Relaxed structures: P4/mmm PdHg(101) on Fm-3m Cu(111)

3 cells of PdHg(101) on 8 of Cu(111), with [10-1] along [10-1]; the film is strained by +4.0% and −3.8% in the plane and +0.5% along its normal. The learned potential PET-MAD placed the film on the substrate, for up to three pairs of terminations. DFT then relaxed up to 6 Å on each side of the interface, with the rest of the substrate held and the rest of the film rigid, and the same atoms of each slab alone.

The interface (48 Cu, 15 Hg and 15 Pd atoms), relaxed in r2SCAN+rVV10:
78
Lattice="5.0479 0 0 0 8.7432 0 0 0 35.84" pbc="T T F"
Cu 1.262 0.724 6.875
Cu 3.787 0.724 6.875
Cu 0.001 2.909 6.875
Cu 2.525 2.909 6.875
Cu 1.262 5.095 6.875
Cu 3.787 5.095 6.875
Cu 0.001 7.281 6.875
Cu 2.525 7.281 6.875
Cu 0 1.452 8.902
Cu 2.524 1.452 8.902
Cu 1.262 3.638 8.902
Cu 3.786 3.638 8.902
Cu 0 5.824 8.902
Cu 2.524 5.824 8.902
Cu 1.262 8.009 8.902
Cu 3.786 8.009 8.902
Cu 0.005 0.002 10.935
Cu 2.529 0.002 10.935
Cu 1.267 2.188 10.935
Cu 3.791 2.188 10.935
Cu 0.005 4.374 10.935
Cu 2.529 4.374 10.935
Cu 1.267 6.559 10.935
Cu 3.791 6.559 10.935
Cu 1.268 0.745 12.973
Cu 3.792 0.74 12.991
Cu 0.009 2.932 12.986
Cu 2.528 2.932 12.991
Cu 1.268 5.114 12.988
Cu 3.791 5.116 12.978
Cu 0.005 7.302 12.989
Cu 2.532 7.304 12.993
Cu 0.016 1.452 15.027
Cu 2.52 1.453 15.03
Cu 3.795 3.651 15.028
Cu 2.541 5.824 15.033
Cu 5.04 5.82 15.029
Cu 1.268 8.035 15.033
Cu 1.268 3.65 15.07
Cu 3.797 8.009 15.07
Cu 3.794 2.182 16.988
Cu 1.255 6.55 16.97
Cu 1.261 2.179 17.098
Cu 2.554 4.37 17.107
Cu 5.043 4.365 17.127
Cu 3.791 6.555 17.14
Cu 2.55 8.738 17.109
Cu 5.045 8.741 17.128
Hg 1.327 0.731 19.41
Hg 1.327 3.648 19.41
Pd 3.813 5.109 19.36
Pd 3.812 8.012 19.366
Pd 3.8 2.191 19.46
Hg 1.346 6.562 19.5
Hg 4.392 0.726 21.759
Pd 1.847 2.191 21.8
Hg 4.392 3.658 21.759
Pd 1.858 5.091 21.819
Hg 4.375 6.562 21.754
Pd 1.857 8.034 21.819
Hg 2.462 0.734 24.137
Pd 4.987 2.192 24.137
Hg 2.462 3.649 24.137
Pd 4.987 5.106 24.137
Hg 2.462 6.563 24.137
Pd 4.987 8.02 24.137
Hg 0.482 0.735 26.477
Pd 3.044 2.191 26.49
Hg 0.482 3.649 26.477
Pd 3.044 5.105 26.49
Hg 0.482 6.564 26.477
Pd 3.044 8.019 26.49
Pd 1.089 2.191 28.744
Pd 1.089 5.105 28.744
Pd 1.089 8.019 28.744
Hg 3.565 0.732 29
Hg 3.565 3.646 29
Hg 3.565 6.561 29

The strained slab of P4/mmm PdHg(101) alone (15 Hg and 15 Pd atoms), relaxed in r2SCAN+rVV10:
30
Lattice="5.0479 0 0 0 8.7432 0 0 0 23.04" pbc="T T F"
Hg 1.217 0.738 6.699
Hg 1.217 3.652 6.699
Hg 1.218 6.566 6.698
Pd 3.703 2.195 6.954
Pd 3.704 5.109 6.954
Pd 3.704 8.024 6.954
Hg 4.35 0.738 9.193
Pd 1.791 2.195 9.174
Hg 4.349 3.652 9.194
Pd 1.791 5.109 9.174
Hg 4.35 6.566 9.193
Pd 1.791 8.024 9.174
Hg 2.384 0.737 11.519
Pd 4.908 2.195 11.519
Hg 2.384 3.652 11.519
Pd 4.908 5.109 11.519
Hg 2.384 6.566 11.519
Pd 4.908 8.023 11.519
Hg 0.403 0.738 13.859
Pd 2.965 2.193 13.872
Hg 0.403 3.652 13.859
Pd 2.965 5.108 13.872
Hg 0.403 6.566 13.859
Pd 2.965 8.022 13.872
Pd 1.01 2.194 16.127
Pd 1.01 5.108 16.127
Pd 1.01 8.022 16.127
Hg 3.486 0.735 16.382
Hg 3.486 3.649 16.382
Hg 3.486 6.564 16.382
